Relaxed surfaces of NaC6Ta6 (I4/mmm)

Miller indices refer to the conventional cell with roughly a = 3.1 Å, c = 33.2 Å. A slab's termination, or an adsorbate's site, needn't be the most stable one. Unless it was free, the lattice is the bulk crystal's, which may come from another functional.

A (001) slab (12 C, 2 Na and 12 Ta atoms), relaxed in r2SCAN:
26
Lattice="4.4434 0 0 0 4.4434 0 0 0 31.3008" pbc="T T F"
Na 0 0 7.474
C 0 0 9.986
C 2.222 2.222 10
Ta 2.222 0 10.197
Ta 0 2.222 10.198
Ta 0 0 12.342
C 2.222 0 12.275
C 0 2.222 12.275
Ta 2.222 2.222 12.347
Ta 2.222 0 14.502
Ta 0 2.222 14.5
C 0 0 14.562
C 2.222 2.222 14.562
C 2.222 0 16.739
C 0 2.222 16.739
Ta 0 0 16.801
Ta 2.222 2.222 16.799
C 0 0 19.025
Ta 2.222 0 18.954
Ta 0 2.222 18.959
C 2.222 2.222 19.026
Ta 0 0 21.103
Ta 2.222 2.222 21.104
C 2.222 0 21.301
C 0 2.222 21.315
Na 0 2.222 23.826

A (001) slab (6 C, 1 Na and 6 Ta atoms), relaxed in r2SCAN with the first 6 atoms held:
13
Lattice="3.1419 0 0 0 3.1419 0 0 0 28.747" pbc="T T F"
Ta 1.571 1.571 11.949
C 0 0 12.009
Ta 0 0 14.244
C 1.571 1.571 14.184
Ta 1.571 1.571 16.412
C 0 0 16.469
C 0 0 7.453
Ta 1.571 1.571 7.654
C 1.571 1.571 9.723
Ta 0 0 9.794
Ta 0 0 18.561
C 1.571 1.571 18.73
Na 1.571 1.571 21.27
